Relaxed structures: Pbam PbZrO3(001) on Pnnm RuP2(101)

1 cell of PbZrO3(001) on 2 of RuP2(101), with [100] along [10-1]; the film is strained by −0.2% and −0.3% in the plane and +0.3% along its normal. The learned potential PET-MAD placed the film on the substrate, for up to three pairs of terminations. DFT then relaxed up to 6 Å on each side of the interface, with the rest of the substrate held and the rest of the film rigid, and the same atoms of each slab alone.

The interface (72 O, 72 P, 24 Pb, 36 Ru and 24 Zr atoms), relaxed in r2SCAN+rVV10:
228
Lattice="5.8654 0 0 0 11.7828 0 0 0 60.48" pbc="T T F"
P 4.821 3.719 7.59
P 1.887 5.123 7.584
P 4.821 9.611 7.59
P 1.887 11.014 7.584
Ru 2.664 3.01 7.994
Ru 5.599 5.83 7.993
Ru 2.664 8.901 7.994
Ru 5.599 11.721 7.993
P 3.401 0.756 8.1
P 0.467 2.193 8.101
P 3.401 6.647 8.1
P 0.467 8.085 8.101
P 3.39 3.682 9.994
P 0.46 5.158 9.994
P 3.39 9.573 9.994
P 0.46 11.049 9.994
Ru 4.109 0.007 10.419
Ru 1.174 2.941 10.419
Ru 4.109 5.899 10.419
Ru 1.174 8.832 10.419
P 1.914 0.751 10.793
P 4.843 2.196 10.794
P 1.914 6.642 10.793
P 4.843 8.088 10.794
P 1.951 3.69 12.49
P 4.884 5.147 12.49
P 1.951 9.581 12.49
P 4.884 11.039 12.49
Ru 2.672 0 12.898
Ru 5.605 2.946 12.898
Ru 2.672 5.891 12.898
Ru 5.605 8.837 12.898
P 0.46 0.744 13.306
P 3.392 2.201 13.306
P 0.46 6.636 13.306
P 3.392 8.093 13.306
P 0.528 3.69 15.005
P 3.461 5.147 15.005
P 0.528 9.581 15.005
P 3.461 11.039 15.005
Ru 1.249 0 15.412
Ru 4.182 2.946 15.412
Ru 1.249 5.891 15.412
Ru 4.182 8.837 15.412
P 4.902 0.744 15.82
P 1.97 2.201 15.82
P 4.902 6.636 15.82
P 1.97 8.093 15.82
P 4.971 3.69 17.519
P 2.038 5.147 17.519
P 4.971 9.581 17.519
P 2.038 11.039 17.519
Ru 5.692 0 17.927
Ru 2.759 2.946 17.927
Ru 5.692 5.891 17.927
Ru 2.759 8.837 17.927
P 3.479 0.744 18.334
P 0.547 2.201 18.334
P 3.479 6.636 18.334
P 0.547 8.093 18.334
P 3.548 3.69 20.033
P 0.615 5.147 20.033
P 3.548 9.581 20.033
P 0.615 11.039 20.033
Ru 4.269 0 20.441
Ru 1.336 2.946 20.441
Ru 4.269 5.891 20.441
Ru 1.336 8.837 20.441
P 2.057 0.744 20.849
P 4.989 2.201 20.849
P 2.057 6.636 20.849
P 4.989 8.093 20.849
P 2.125 3.69 22.547
P 5.058 5.147 22.547
P 2.125 9.581 22.547
P 5.058 11.039 22.547
Ru 2.846 0 22.955
Ru 5.779 2.946 22.955
Ru 2.846 5.891 22.955
Ru 5.779 8.837 22.955
P 0.634 0.744 23.363
P 3.566 2.201 23.363
P 0.634 6.636 23.363
P 3.566 8.093 23.363
P 0.704 3.706 25.042
P 3.615 5.13 25.034
P 0.706 9.596 25.042
P 3.616 11.02 25.031
Ru 1.42 11.759 25.447
Ru 4.379 2.97 25.482
Ru 1.418 5.869 25.451
Ru 4.381 8.86 25.483
P 2.155 2.215 25.863
P 2.156 8.106 25.868
P 5.014 0.727 25.981
P 5.015 6.618 25.986
P 2.235 5.067 27.519
P 2.236 10.959 27.513
P 5.21 3.635 27.614
P 5.213 9.522 27.613
P 3.772 0.659 27.862
Ru 3.006 2.884 27.936
P 3.774 6.552 27.869
Ru 3.007 8.779 27.941
Ru 0.148 5.816 28.179
Ru 0.145 11.708 28.164
P 0.821 2.151 28.443
P 0.823 8.036 28.458
O 0.513 2.619 30.035
O 0.506 8.505 30.05
O 3.297 3.078 30.176
Zr 1.777 4.504 30.24
O 3.326 9 30.188
Zr 1.742 10.382 30.213
Zr 4.502 1.419 30.261
Zr 4.459 7.278 30.291
O 0.014 5.66 30.385
O 0.009 11.545 30.358
O 3.016 0.088 30.792
O 2.994 5.995 30.818
Pb 4.53 10.339 32.21
O 4.799 1.787 32.277
O 1.405 4.031 32.259
Pb 4.794 4.39 32.303
O 4.822 7.716 32.292
O 1.511 9.962 32.253
Pb 1.592 1.511 32.351
Pb 1.417 7.473 32.355
O 3.153 11.736 33.93
O 0.157 5.857 33.982
O 0.22 0.023 34.188
O 3.112 5.871 34.153
Zr 4.581 1.439 34.326
Zr 1.662 4.439 34.323
Zr 4.543 7.336 34.341
Zr 1.642 10.327 34.312
O 2.902 2.777 34.492
O 5.856 3.058 34.628
O 0.375 8.692 34.611
O 3.273 8.933 34.552
O 4.288 1.113 36.384
Pb 1.884 1.517 36.384
Pb 4.821 4.356 36.385
O 1.355 4.76 36.386
O 4.871 7.004 36.385
Pb 1.41 7.409 36.385
Pb 4.342 10.248 36.384
O 1.938 10.653 36.385
O 2.934 2.802 38.178
O 0.001 3.07 38.179
O 0.361 8.693 38.177
O 3.292 8.961 38.174
Zr 4.628 1.458 38.443
Zr 1.697 4.415 38.442
Zr 4.531 7.35 38.443
Zr 1.599 10.306 38.443
O 3.114 5.883 38.624
O 0.176 11.769 38.621
O 0.182 5.883 38.829
O 3.109 11.777 38.83
Pb 1.926 1.436 40.494
O 4.432 1.828 40.495
O 1.502 4.044 40.495
Pb 4.859 4.438 40.494
Pb 1.369 7.32 40.495
O 4.727 7.724 40.495
O 1.792 9.932 40.495
Pb 4.301 10.336 40.496
O 0.18 5.88 42.16
O 3.109 11.777 42.161
O 3.113 5.884 42.369
O 0.174 11.768 42.365
Zr 4.629 1.459 42.547
Zr 1.696 4.415 42.547
Zr 4.532 7.35 42.547
Zr 1.598 10.305 42.546
O 2.937 2.806 42.812
O 0.004 3.067 42.814
O 0.359 8.695 42.814
O 3.292 8.961 42.815
O 4.288 1.113 44.604
Pb 1.884 1.517 44.604
Pb 4.821 4.356 44.605
O 1.355 4.76 44.606
O 4.871 7.004 44.605
Pb 1.41 7.409 44.606
Pb 4.342 10.248 44.604
O 1.938 10.653 44.605
O 2.934 2.802 46.398
O 0.001 3.07 46.399
O 0.361 8.693 46.398
O 3.292 8.961 46.394
Zr 4.628 1.458 46.663
Zr 1.697 4.415 46.662
Zr 4.531 7.35 46.664
Zr 1.599 10.306 46.663
O 3.114 5.883 46.845
O 0.176 11.769 46.841
O 0.182 5.883 47.049
O 3.109 11.777 47.05
Pb 1.931 1.431 48.698
O 4.448 1.836 48.717
O 1.521 4.035 48.716
Pb 4.862 4.453 48.698
Pb 1.359 7.318 48.708
O 4.716 7.734 48.716
O 1.779 9.919 48.716
Pb 4.291 10.345 48.709
O 0.173 5.874 50.238
O 3.1 11.779 50.238
O 3.112 5.886 50.709
O 0.164 11.755 50.709
Zr 4.599 1.47 50.781
Zr 1.668 4.404 50.78
Zr 4.557 7.363 50.781
Zr 1.622 10.294 50.78
O 2.786 2.692 51.074
O 5.721 3.177 51.077
O 0.528 8.562 51.068
O 3.458 9.089 51.067
O 4.171 0.926 52.748
O 1.238 4.95 52.748
O 2.049 10.829 52.749
O 4.978 6.825 52.751
Pb 1.982 1.349 52.883
Pb 4.916 4.524 52.878
Pb 1.304 7.245 52.899
Pb 4.242 10.414 52.889

The strained slab of Pbam PbZrO3(001) alone (72 O, 24 Pb and 24 Zr atoms), relaxed in r2SCAN+rVV10:
120
Lattice="5.8654 0 0 0 11.7828 0 0 0 36" pbc="T T F"
O 0.199 2.949 6.509
O 3.132 2.885 6.53
O 0.31 8.65 6.701
O 3.241 8.964 6.696
Zr 4.655 1.596 6.909
Zr 1.717 4.236 6.909
O 3.002 5.947 6.877
Zr 4.52 7.367 6.92
Zr 1.59 10.252 6.92
O 0.075 11.669 6.875
O 3.081 0.011 7.156
O 0.141 5.821 7.155
Pb 1.524 7.231 8.492
Pb 4.457 10.391 8.501
Pb 1.897 1.29 8.94
O 4.583 1.79 8.858
O 1.624 4.04 8.859
Pb 4.832 4.548 8.933
O 4.543 7.581 8.853
O 1.618 10.034 8.852
O 0.234 5.874 10.493
O 3.176 11.737 10.487
O 0.305 0.055 10.79
O 3.23 5.783 10.793
Zr 4.663 1.418 10.942
Zr 1.728 4.418 10.941
Zr 4.588 7.356 10.939
Zr 1.656 10.259 10.939
O 2.926 2.745 11.153
O 5.862 3.084 11.167
O 0.326 8.732 11.241
O 3.259 8.886 11.244
O 4.315 1.094 12.977
Pb 1.912 1.499 12.977
Pb 4.848 4.338 12.978
O 1.383 4.741 12.979
O 4.899 6.985 12.978
Pb 1.437 7.391 12.978
Pb 4.369 10.229 12.977
O 1.965 10.634 12.978
O 2.961 2.783 14.771
O 0.028 3.052 14.772
O 0.388 8.675 14.77
O 3.32 8.943 14.767
Zr 4.655 1.439 15.036
Zr 1.724 4.396 15.035
Zr 4.558 7.332 15.036
Zr 1.626 10.287 15.036
O 3.142 5.864 15.217
O 0.203 11.75 15.214
O 0.21 5.864 15.422
O 3.136 11.758 15.423
Pb 1.954 1.417 17.087
O 4.46 1.809 17.088
O 1.53 4.025 17.088
Pb 4.887 4.42 17.087
Pb 1.396 7.301 17.088
O 4.755 7.706 17.088
O 1.819 9.914 17.088
Pb 4.328 10.318 17.089
O 0.207 5.862 18.753
O 3.137 11.758 18.755
O 3.14 5.866 18.962
O 0.202 11.749 18.959
Zr 4.656 1.44 19.14
Zr 1.724 4.396 19.14
Zr 4.559 7.332 19.14
Zr 1.625 10.287 19.139
O 2.965 2.787 19.405
O 0.032 3.048 19.407
O 0.386 8.676 19.407
O 3.32 8.943 19.408
O 4.315 1.094 21.197
Pb 1.912 1.499 21.197
Pb 4.848 4.338 21.198
O 1.383 4.741 21.199
O 4.899 6.985 21.198
Pb 1.437 7.391 21.198
Pb 4.369 10.229 21.197
O 1.965 10.634 21.198
O 2.961 2.783 22.991
O 0.028 3.052 22.992
O 0.388 8.675 22.991
O 3.32 8.943 22.987
Zr 4.655 1.439 23.256
Zr 1.724 4.396 23.256
Zr 4.558 7.332 23.256
Zr 1.626 10.287 23.256
O 3.142 5.864 23.438
O 0.203 11.75 23.434
O 0.21 5.864 23.642
O 3.136 11.758 23.643
Pb 1.958 1.413 25.291
O 4.475 1.817 25.31
O 1.548 4.016 25.309
Pb 4.889 4.434 25.291
Pb 1.386 7.3 25.301
O 4.743 7.715 25.309
O 1.807 9.901 25.309
Pb 4.318 10.326 25.302
O 0.2 5.855 26.831
O 3.127 11.761 26.831
O 3.139 5.867 27.302
O 0.191 11.737 27.302
Zr 4.626 1.451 27.374
Zr 1.696 4.386 27.373
Zr 4.585 7.344 27.374
Zr 1.649 10.275 27.373
O 2.814 2.673 27.667
O 5.748 3.159 27.67
O 0.555 8.543 27.661
O 3.486 9.071 27.66
O 4.199 0.908 29.341
O 1.265 4.932 29.341
O 5.005 6.807 29.344
O 2.076 10.81 29.342
Pb 2.009 1.33 29.476
Pb 4.943 4.506 29.471
Pb 1.332 7.226 29.492
Pb 4.27 10.396 29.482

The interface (72 O, 72 P, 24 Pb, 36 Ru and 24 Zr atoms), relaxed in r2SCAN+rVV10:
228
Lattice="5.8654 0 0 0 11.7828 0 0 0 60.48" pbc="T T F"
P 4.821 3.719 7.485
P 1.887 5.123 7.48
P 4.821 9.611 7.485
P 1.887 11.014 7.48
Ru 2.664 3.01 7.89
Ru 5.599 5.83 7.888
Ru 2.664 8.901 7.89
Ru 5.599 11.721 7.888
P 3.401 0.756 7.995
P 0.467 2.193 7.997
P 3.401 6.647 7.995
P 0.467 8.085 7.997
P 3.39 3.682 9.889
P 0.46 5.158 9.889
P 3.39 9.573 9.889
P 0.46 11.049 9.889
Ru 4.109 0.007 10.314
Ru 1.174 2.941 10.315
Ru 4.109 5.899 10.314
Ru 1.174 8.832 10.315
P 1.914 0.751 10.688
P 4.843 2.196 10.689
P 1.914 6.642 10.688
P 4.843 8.088 10.689
P 1.951 3.69 12.386
P 4.884 5.147 12.386
P 1.951 9.581 12.386
P 4.884 11.039 12.386
Ru 2.672 0 12.794
Ru 5.605 2.946 12.794
Ru 2.672 5.891 12.794
Ru 5.605 8.837 12.794
P 0.46 0.744 13.201
P 3.392 2.201 13.201
P 0.46 6.636 13.201
P 3.392 8.093 13.201
P 0.528 3.69 14.9
P 3.461 5.147 14.9
P 0.528 9.581 14.9
P 3.461 11.039 14.9
Ru 1.249 0 15.308
Ru 4.182 2.946 15.308
Ru 1.249 5.891 15.308
Ru 4.182 8.837 15.308
P 4.902 0.744 15.716
P 1.97 2.201 15.716
P 4.902 6.636 15.716
P 1.97 8.093 15.716
P 4.971 3.69 17.414
P 2.038 5.147 17.414
P 4.971 9.581 17.414
P 2.038 11.039 17.414
Ru 5.692 0 17.822
Ru 2.759 2.946 17.822
Ru 5.692 5.891 17.822
Ru 2.759 8.837 17.822
P 3.479 0.744 18.23
P 0.547 2.201 18.23
P 3.479 6.636 18.23
P 0.547 8.093 18.23
P 3.548 3.69 19.929
P 0.615 5.147 19.929
P 3.548 9.581 19.929
P 0.615 11.039 19.929
Ru 4.269 0 20.336
Ru 1.336 2.946 20.336
Ru 4.269 5.891 20.336
Ru 1.336 8.837 20.336
P 2.057 0.744 20.744
P 4.989 2.201 20.744
P 2.057 6.636 20.744
P 4.989 8.093 20.744
P 2.125 3.69 22.443
P 5.058 5.147 22.443
P 2.125 9.581 22.443
P 5.058 11.039 22.443
Ru 2.846 0 22.85
Ru 5.779 2.946 22.85
Ru 2.846 5.891 22.85
Ru 5.779 8.837 22.85
P 0.634 0.744 23.258
P 3.566 2.201 23.258
P 0.634 6.636 23.258
P 3.566 8.093 23.258
P 0.683 3.706 24.931
P 3.637 5.132 24.938
P 0.683 9.6 24.928
P 3.639 11.024 24.937
Ru 4.348 2.968 25.347
Ru 4.354 8.86 25.343
Ru 1.445 5.867 25.376
Ru 1.449 11.76 25.379
P 5.087 0.731 25.759
P 5.088 6.621 25.759
P 2.085 2.218 25.883
P 2.08 8.11 25.88
P 5.17 3.767 27.412
P 5.169 9.655 27.412
P 2.277 5.201 27.501
P 2.277 11.091 27.51
Ru 0.072 0.052 27.829
P 0.833 2.283 27.783
Ru 0.074 5.948 27.834
P 0.84 8.172 27.76
Ru 3.078 3.025 28.056
Ru 3.079 8.902 28.061
P 3.753 6.684 28.332
P 3.748 0.797 28.358
O 3.434 6.219 29.924
O 3.438 0.334 29.967
O 0.401 11.63 30.022
Zr 4.682 4.35 30.119
O 0.364 5.758 30.082
Zr 4.678 10.265 30.116
Zr 1.559 1.544 30.176
Zr 1.558 7.438 30.169
O 2.912 3.199 30.263
O 2.99 9.05 30.273
O 0.014 2.832 30.681
O 0.12 8.78 30.683
Pb 1.462 10.311 32.145
O 1.515 1.141 32.207
Pb 1.827 4.444 32.174
O 4.281 4.776 32.156
O 1.95 7.037 32.185
Pb 4.395 7.315 32.228
O 4.722 10.703 32.172
Pb 4.699 1.475 32.28
O 0.009 2.836 33.986
O 2.943 3.103 33.995
O 3.281 8.721 34.005
O 0.352 9.001 33.961
Zr 4.615 4.426 34.234
Zr 1.599 7.406 34.244
Zr 4.526 10.32 34.233
Zr 1.698 1.49 34.252
O 0.155 5.934 34.33
O 3.12 0.025 34.459
O 0.172 0.027 34.624
O 3.111 5.916 34.624
Pb 4.855 1.47 36.289
O 1.496 1.861 36.289
O 4.431 4.077 36.289
Pb 1.923 4.472 36.289
Pb 4.298 7.354 36.289
O 1.791 7.758 36.29
O 4.72 9.966 36.289
Pb 1.364 10.37 36.29
O 0.173 0.028 37.956
O 3.108 5.914 37.955
O 3.103 0.018 38.16
O 0.176 5.918 38.163
Zr 1.692 1.492 38.342
Zr 4.625 4.448 38.341
Zr 1.595 7.384 38.341
Zr 4.527 10.339 38.341
O 0.001 2.839 38.606
O 2.933 3.101 38.608
O 3.288 8.729 38.609
O 0.356 8.995 38.609
O 1.351 1.146 40.399
Pb 4.813 1.551 40.398
Pb 1.884 4.39 40.399
O 4.284 4.794 40.4
O 1.935 7.038 40.4
Pb 4.338 7.443 40.4
Pb 1.405 10.281 40.398
O 4.867 10.687 40.399
O 5.863 2.835 42.192
O 2.929 3.104 42.194
O 3.29 8.727 42.192
O 0.356 8.995 42.189
Zr 1.691 1.491 42.457
Zr 4.625 4.448 42.457
Zr 1.594 7.384 42.458
Zr 4.528 10.339 42.458
O 3.105 0.02 42.636
O 0.178 5.916 42.639
O 0.172 0.027 42.845
O 3.111 5.916 42.844
Pb 4.855 1.47 44.509
O 1.496 1.861 44.51
O 4.431 4.077 44.509
Pb 1.923 4.472 44.509
Pb 4.298 7.354 44.509
O 1.791 7.758 44.51
O 4.72 9.966 44.509
Pb 1.364 10.37 44.51
O 0.173 0.028 46.176
O 3.108 5.914 46.175
O 3.103 0.018 46.38
O 0.176 5.918 46.383
Zr 1.692 1.492 46.562
Zr 4.625 4.448 46.561
Zr 1.595 7.384 46.561
Zr 4.527 10.339 46.561
O 0.001 2.839 46.827
O 2.933 3.101 46.828
O 3.288 8.729 46.829
O 0.356 8.995 46.83
O 1.344 1.039 48.591
Pb 4.793 1.563 48.609
Pb 1.865 4.384 48.611
O 4.278 4.899 48.592
Pb 4.358 7.465 48.604
Pb 1.425 10.262 48.602
O 1.931 7.152 48.673
O 4.862 10.568 48.672
O 3.08 2.902 50.094
O 0.146 3.034 50.093
Zr 1.681 1.518 50.603
Zr 4.615 4.421 50.604
O 3.521 8.523 50.603
O 0.588 9.198 50.603
Zr 1.567 7.286 50.739
Zr 4.498 10.439 50.738
O 5.781 6.11 50.88
O 2.844 11.611 50.876
O 5.75 0.349 51.115
O 2.82 5.59 51.112
O 1.448 2.285 52.543
O 4.38 3.658 52.544
Pb 4.203 7.678 52.676
O 1.871 7.858 52.705
O 4.803 9.866 52.704
Pb 1.269 10.048 52.672
Pb 5.224 1.611 53.012
Pb 2.29 4.332 53.012

The strained slab of Pbam PbZrO3(001) alone (72 O, 24 Pb and 24 Zr atoms), relaxed in r2SCAN+rVV10:
120
Lattice="5.8654 0 0 0 11.7828 0 0 0 38.4" pbc="T T F"
O 0.206 0.033 7.592
O 3.137 5.925 7.594
O 3.138 0.035 7.757
O 0.204 5.926 7.756
Zr 1.655 1.387 8.034
Zr 4.589 4.574 8.033
Zr 1.687 7.279 8.036
Zr 4.619 10.465 8.036
O 0.127 2.954 8.216
O 3.06 3.005 8.217
O 3.215 8.846 8.219
O 0.282 8.896 8.222
Pb 4.701 1.696 9.84
Pb 1.771 4.266 9.838
Pb 4.508 7.587 9.841
Pb 1.571 10.158 9.843
O 1.498 1.142 9.966
O 4.432 4.817 9.966
O 1.843 7.03 9.967
O 4.776 10.713 9.967
O 0.07 2.885 11.705
O 3.003 3.075 11.706
O 3.271 8.777 11.7
O 0.338 8.966 11.701
Zr 1.714 1.492 12.038
Zr 4.649 4.469 12.038
Zr 1.627 7.385 12.04
Zr 4.558 10.36 12.04
O 3.132 0.031 12.271
O 0.206 5.926 12.272
O 0.2 0.037 12.411
O 3.139 5.926 12.411
Pb 4.883 1.48 14.076
O 1.523 1.871 14.076
O 4.459 4.088 14.076
Pb 1.951 4.482 14.075
Pb 4.326 7.364 14.076
O 1.819 7.768 14.076
O 4.748 9.976 14.076
Pb 1.392 10.38 14.077
O 0.201 0.038 15.743
O 3.136 5.924 15.742
O 3.131 0.028 15.947
O 0.204 5.928 15.95
Zr 1.72 1.502 16.129
Zr 4.653 4.458 16.128
Zr 1.623 7.394 16.128
Zr 4.554 10.349 16.128
O 0.029 2.849 16.393
O 2.961 3.111 16.395
O 3.316 8.739 16.396
O 0.383 9.005 16.396
O 1.379 1.156 18.186
Pb 4.841 1.561 18.185
Pb 1.912 4.4 18.186
O 4.312 4.804 18.187
O 1.962 7.048 18.187
Pb 4.366 7.453 18.187
Pb 1.433 10.291 18.185
O 4.895 10.697 18.186
O 0.025 2.845 19.979
O 2.957 3.114 19.981
O 3.318 8.737 19.979
O 0.383 9.005 19.976
Zr 1.719 1.501 20.244
Zr 4.653 4.458 20.244
Zr 1.622 7.394 20.245
Zr 4.556 10.349 20.245
O 3.132 0.03 20.423
O 0.205 5.926 20.426
O 0.2 0.037 20.631
O 3.139 5.926 20.631
Pb 4.883 1.48 22.296
O 1.523 1.871 22.297
O 4.459 4.088 22.296
Pb 1.951 4.482 22.296
Pb 4.326 7.364 22.296
O 1.819 7.768 22.297
O 4.748 9.976 22.296
Pb 1.392 10.38 22.297
O 0.201 0.038 23.963
O 3.136 5.924 23.962
O 3.131 0.028 24.167
O 0.204 5.928 24.17
Zr 1.72 1.502 24.349
Zr 4.653 4.458 24.348
Zr 1.623 7.394 24.348
Zr 4.554 10.349 24.348
O 0.029 2.849 24.613
O 2.961 3.111 24.615
O 3.316 8.739 24.616
O 0.383 9.005 24.616
O 1.372 1.049 26.378
Pb 4.821 1.573 26.396
Pb 1.893 4.394 26.398
O 4.306 4.91 26.379
Pb 4.386 7.475 26.391
Pb 1.453 10.272 26.389
O 1.959 7.162 26.46
O 4.89 10.578 26.459
O 3.108 2.912 27.881
O 0.174 3.044 27.88
Zr 1.709 1.528 28.39
Zr 4.643 4.431 28.391
O 3.549 8.533 28.39
O 0.616 9.208 28.39
Zr 1.595 7.296 28.526
Zr 4.526 10.449 28.525
O 5.809 6.12 28.667
O 2.872 11.621 28.663
O 5.778 0.359 28.902
O 2.848 5.6 28.899
O 1.475 2.295 30.329
O 4.408 3.668 30.331
Pb 4.23 7.688 30.463
O 1.899 7.868 30.492
O 4.831 9.876 30.491
Pb 1.297 10.058 30.459
Pb 5.252 1.621 30.799
Pb 2.318 4.342 30.799

The interface (72 O, 72 P, 24 Pb, 36 Ru and 24 Zr atoms), relaxed in r2SCAN+rVV10:
228
Lattice="5.8654 0 0 0 11.7828 0 0 0 60.48" pbc="T T F"
P 4.821 3.719 7.521
P 1.887 5.123 7.515
P 4.821 9.611 7.521
P 1.887 11.014 7.515
Ru 2.664 3.01 7.925
Ru 5.599 5.83 7.924
Ru 2.664 8.901 7.925
Ru 5.599 11.721 7.924
P 3.401 0.756 8.031
P 0.467 2.193 8.032
P 3.401 6.647 8.031
P 0.467 8.085 8.032
P 3.39 3.682 9.925
P 0.46 5.158 9.925
P 3.39 9.573 9.925
P 0.46 11.049 9.925
Ru 4.109 0.007 10.35
Ru 4.109 5.899 10.35
Ru 1.174 2.941 10.35
Ru 1.174 8.832 10.35
P 1.914 0.751 10.723
P 4.843 2.196 10.725
P 1.914 6.642 10.723
P 4.843 8.088 10.725
P 1.951 3.69 12.421
P 4.884 5.147 12.421
P 1.951 9.581 12.421
P 4.884 11.039 12.421
Ru 2.672 0 12.829
Ru 5.605 2.946 12.829
Ru 2.672 5.891 12.829
Ru 5.605 8.837 12.829
P 0.46 0.744 13.237
P 3.392 2.201 13.237
P 0.46 6.636 13.237
P 3.392 8.093 13.237
P 0.528 3.69 14.936
P 3.461 5.147 14.936
P 0.528 9.581 14.936
P 3.461 11.039 14.936
Ru 1.249 0 15.343
Ru 4.182 2.946 15.343
Ru 1.249 5.891 15.343
Ru 4.182 8.837 15.343
P 4.902 0.744 15.751
P 1.97 2.201 15.751
P 4.902 6.636 15.751
P 1.97 8.093 15.751
P 4.971 3.69 17.45
P 2.038 5.147 17.45
P 4.971 9.581 17.45
P 2.038 11.039 17.45
Ru 5.692 0 17.858
Ru 2.759 2.946 17.858
Ru 5.692 5.891 17.858
Ru 2.759 8.837 17.858
P 3.479 0.744 18.265
P 0.547 2.201 18.265
P 3.479 6.636 18.265
P 0.547 8.093 18.265
P 3.548 3.69 19.964
P 0.615 5.147 19.964
P 3.548 9.581 19.964
P 0.615 11.039 19.964
Ru 4.269 0 20.372
Ru 1.336 2.946 20.372
Ru 4.269 5.891 20.372
Ru 1.336 8.837 20.372
P 2.057 0.744 20.78
P 4.989 2.201 20.78
P 2.057 6.636 20.78
P 4.989 8.093 20.78
P 2.125 3.69 22.478
P 5.058 5.147 22.478
P 2.125 9.581 22.478
P 5.058 11.039 22.478
Ru 2.846 0 22.886
Ru 5.779 2.946 22.886
Ru 2.846 5.891 22.886
Ru 5.779 8.837 22.886
P 0.634 0.744 23.294
P 3.566 2.201 23.294
P 0.634 6.636 23.294
P 3.566 8.093 23.294
P 0.709 3.689 24.986
P 3.642 5.149 24.986
P 0.707 9.58 24.987
P 3.64 11.04 24.987
Ru 1.443 -0.001 25.398
Ru 4.375 2.949 25.398
Ru 1.442 5.888 25.398
Ru 4.375 8.838 25.398
P 5.084 0.749 25.794
P 2.152 2.198 25.796
P 5.085 6.64 25.796
P 2.151 8.088 25.794
P 5.05 3.744 27.547
P 2.117 5.093 27.548
P 5.049 9.636 27.554
P 2.117 10.983 27.553
Ru 5.787 0.034 27.844
Ru 2.852 2.908 27.847
Ru 5.785 5.927 27.846
Ru 2.854 8.802 27.844
P 3.594 0.659 28.441
P 0.654 2.28 28.445
P 3.588 6.555 28.444
P 0.661 8.177 28.441
O 3.357 0.338 30.115
O 0.405 2.593 30.115
O 3.338 6.243 30.116
O 0.424 8.499 30.115
Pb 3.556 3.066 30.403
Pb 0.62 5.776 30.403
Pb 3.535 8.918 30.392
Pb 0.602 11.699 30.393
O 2.016 4.378 31.919
O 4.945 4.455 31.915
O 2.071 10.196 31.983
O 5.006 10.424 31.985
Zr 3.387 0.026 32.226
Zr 0.453 8.81 32.227
Zr 0.55 2.91 32.252
Zr 3.482 5.928 32.253
O 2.002 1.506 32.629
O 4.897 1.482 32.598
O 4.939 7.326 32.635
O 1.968 7.357 32.605
Pb 0.253 0.017 34.279
Pb 3.612 2.889 34.302
O 0.397 3.337 34.256
O 3.336 5.499 34.257
Pb 0.675 5.95 34.303
Pb 3.187 8.819 34.279
O 0.612 9.213 34.26
O 3.544 11.409 34.259
O 4.887 1.476 35.922
O 1.957 7.362 35.92
O 1.952 1.467 36.126
O 4.89 7.366 36.129
Zr 3.375 0.004 36.306
Zr 0.541 2.941 36.307
Zr 3.474 5.896 36.307
Zr 0.444 8.832 36.307
O 4.715 4.287 36.572
O 1.782 4.549 36.574
O 2.136 10.177 36.574
O 5.07 10.443 36.575
O 3.716 0.352 38.365
O 0.2 2.595 38.364
Pb 3.662 2.999 38.364
Pb 0.733 5.838 38.365
O 3.133 6.242 38.366
O 0.783 8.486 38.366
Pb 3.187 8.891 38.366
Pb 0.254 11.729 38.364
O 4.711 4.283 40.158
O 1.778 4.552 40.159
O 2.138 10.175 40.158
O 5.07 10.443 40.154
Zr 3.377 0.005 40.423
Zr 0.54 2.939 40.423
Zr 3.474 5.897 40.422
Zr 0.443 8.832 40.424
O 1.953 1.468 40.601
O 4.892 7.365 40.605
O 4.886 1.476 40.81
O 1.96 7.364 40.809
Pb 0.213 0.035 42.476
Pb 3.704 2.918 42.475
O 0.344 3.309 42.475
O 3.28 5.526 42.475
Pb 0.772 5.92 42.474
Pb 3.147 8.802 42.475
O 0.639 9.206 42.475
O 3.569 11.414 42.475
O 4.887 1.476 44.142
O 1.957 7.362 44.14
O 1.952 1.467 44.346
O 4.89 7.366 44.349
Zr 3.375 0.004 44.526
Zr 0.541 2.941 44.527
Zr 3.474 5.896 44.527
Zr 0.444 8.832 44.527
O 4.715 4.287 44.792
O 1.782 4.549 44.794
O 2.136 10.177 44.794
O 5.07 10.443 44.795
O 3.716 0.352 46.585
O 0.2 2.595 46.585
Pb 3.662 2.999 46.584
Pb 0.733 5.838 46.585
O 3.133 6.242 46.586
O 0.783 8.486 46.586
Pb 3.187 8.891 46.586
Pb 0.254 11.729 46.584
O 4.711 4.283 48.378
O 1.778 4.552 48.38
O 2.138 10.175 48.378
O 5.07 10.443 48.374
Zr 3.385 0.001 48.633
Zr 0.531 2.946 48.633
Zr 3.466 5.891 48.633
Zr 0.451 8.842 48.632
O 1.956 1.471 48.772
O 4.897 7.36 48.776
O 4.889 1.474 49.112
O 1.96 7.363 49.111
O 0.508 3.252 50.711
O 3.438 5.579 50.709
O 0.479 9.135 50.711
O 3.412 11.471 50.71
Pb 3.633 2.799 50.845
Pb 0.696 6.052 50.83
Pb 0.287 0.158 50.854
Pb 3.211 8.692 50.853
O 4.888 1.473 52.37
O 1.957 7.358 52.367
O 1.951 1.464 52.678
Zr 0.585 3.059 52.653
Zr 3.513 5.782 52.651
O 4.887 7.364 52.686
Zr 0.397 8.942 52.654
Zr 3.332 11.674 52.651
O 4.83 4.301 52.957
O 1.904 4.527 52.972
O 2.022 10.187 52.955
O 4.953 10.427 52.958
